Relaxed structures from a DFT study of the (112)[1-10] symmetric tilt grain boundary in rutile TiO2

They can include metastable forms and reference structures, such as a clean host or a free molecule. Learned potentials proposed many of the starting structures, and made any amorphous part.

One form of the boundary (88 O and 44 Ti atoms), relaxed in r2SCAN:
132
Lattice="6.5002 0 0 0 7.1395 0.0003 0.0063 -1.1858 29.9349" pbc="T T T"
O 4.872 0.322 0.142
Ti 1.642 1.474 0.602
O 3.603 5.041 0.678
O 6.146 5.042 0.671
Ti 1.573 5.086 0.693
O 4.868 2.64 1.198
O 1.623 3.29 1.491
O 0.349 0.885 2.019
O 2.889 0.881 2.022
Ti 4.846 0.911 2.051
Ti 4.812 4.368 2.077
O 1.614 5.601 2.543
O 4.872 6.245 2.787
Ti 1.575 0.273 3.327
Ti 1.573 3.768 3.311
O 3.597 3.832 3.397
O 6.137 3.828 3.393
O 4.868 1.419 3.884
O 1.618 2.077 4.203
Ti 4.833 6.653 4.634
O 0.362 6.807 4.718
O 2.879 6.807 4.72
Ti 4.873 3.126 4.835
O 1.62 4.403 5.21
O 4.869 5.012 5.582
Ti 1.617 6.044 5.958
Ti 1.628 2.554 6.098
O 3.634 2.578 6.153
O 6.111 2.584 6.152
O 4.881 0.241 6.365
O 1.619 1.114 7.269
Ti 4.876 5.697 7.445
O 0.358 5.762 7.431
O 2.889 5.768 7.428
Ti 4.876 1.702 7.509
O 1.626 3.576 7.666
O 4.874 0.007 8.647
Ti 1.628 5.286 8.806
Ti 1.618 2.127 8.873
O 3.608 2.198 8.882
O 6.136 2.203 8.884
O 4.868 4.685 9.061
O 1.626 3.823 9.946
Ti 4.862 6.128 10.225
O 0.383 6.163 10.158
O 2.858 6.167 10.162
Ti 4.861 2.51 10.348
O 1.621 1.457 10.738
O 4.869 0.855 11.099
Ti 1.601 -0.447 11.488
O 3.613 3.258 11.594
O 6.132 3.256 11.592
Ti 1.609 3.104 11.671
O 4.874 5.67 12.111
O 1.62 5.004 12.433
O 0.352 0.278 12.917
O 2.89 0.276 12.925
Ti 4.794 0.23 12.967
Ti 4.876 3.827 13.009
O 1.624 2.688 13.528
O 4.873 2.047 13.765
Ti 1.54 0.838 14.233
Ti 1.68 4.473 14.281
O 3.604 4.476 14.289
O 6.146 4.476 14.297
O 4.881 -0.271 14.819
O 1.626 6.226 15.116
O 0.36 1.479 15.638
O 2.902 1.479 15.646
Ti 4.827 1.482 15.654
Ti 4.966 5.117 15.702
O 1.633 3.908 16.17
O 4.882 3.267 16.407
Ti 1.631 2.128 16.926
Ti 1.712 5.725 16.968
O 3.617 5.679 17.01
O 6.154 5.677 17.018
O 4.887 0.951 17.502
O 1.633 0.285 17.824
O 0.374 2.699 18.343
O 2.893 2.697 18.341
Ti 4.897 2.851 18.264
Ti 4.905 6.402 18.447
O 1.638 5.1 18.836
O 4.886 4.498 19.197
Ti 1.645 3.445 19.587
Ti 1.644 -0.173 19.71
O 3.648 -0.212 19.773
O 6.124 -0.208 19.777
O 4.88 2.132 19.989
O 1.639 1.27 20.874
Ti 4.878 0.669 21.129
O 0.37 3.752 21.051
O 2.898 3.757 21.053
Ti 4.888 3.828 21.062
O 1.632 5.948 21.288
O 4.88 2.379 22.269
Ti 1.63 4.253 22.426
O 3.618 0.187 22.507
O 6.148 0.193 22.503
Ti 1.631 0.258 22.49
O 4.888 4.841 22.666
O 1.625 5.714 23.57
O 0.395 3.371 23.783
O 2.873 3.377 23.782
Ti 4.879 3.401 23.837
Ti 4.889 -0.089 23.977
O 1.637 0.943 24.353
O 4.886 1.552 24.725
Ti 1.634 2.829 25.1
O 3.627 -0.852 25.215
O 6.144 -0.852 25.217
Ti 1.673 -0.698 25.301
O 4.888 3.878 25.732
O 1.639 4.536 26.051
O 0.369 2.127 26.542
O 2.909 2.123 26.538
Ti 4.933 2.187 26.624
Ti 4.932 5.682 26.608
O 1.634 -0.29 27.148
O 4.892 0.354 27.392
Ti 1.695 1.587 27.858
Ti 1.661 5.044 27.884
O 3.617 5.074 27.913
O 6.157 5.07 27.916
O 4.884 2.665 28.444
O 1.638 3.315 28.737
Ti 4.934 0.869 29.242
O 0.36 0.913 29.264
O 2.904 0.914 29.257
Ti 4.864 4.481 29.333
O 1.635 5.633 29.793
